Relaxed crystal structures

K2US4 (I4/mmm), relaxed in r2SCAN+rVV10:
{"group": "I4/mmm", "cell": {"a": 5.139, "c": 15.683}, "sites": [["K", "4e", 0, 0, 0.3574], ["U", "2a", 0, 0, 0], ["S", "4c", 0, 0.5, 0], ["S", "4e", 0, 0, 0.1556]]}

Mg2SiS4 (I-42m), relaxed in r2SCAN+rVV10:
{"group": "I-42m", "cell": {"a": 5.888, "c": 9.303}, "sites": [["Si", "2a", 0, 0, 0], ["Mg", "4d", 0, 0.5, 0.25], ["S", "8i", 0.2216, 0.2216, 0.1136]]}

Sr2SiS4 (Fd-3m), relaxed in r2SCAN+rVV10:
{"group": "Fd-3m", "origin": 2, "cell": {"a": 11.181}, "sites": [["Si", "8a", 0.125, 0.125, 0.125], ["Sr", "16d", 0.5, 0.5, 0.5], ["S", "32e", 0.2363, 0.2363, 0.2363]]}
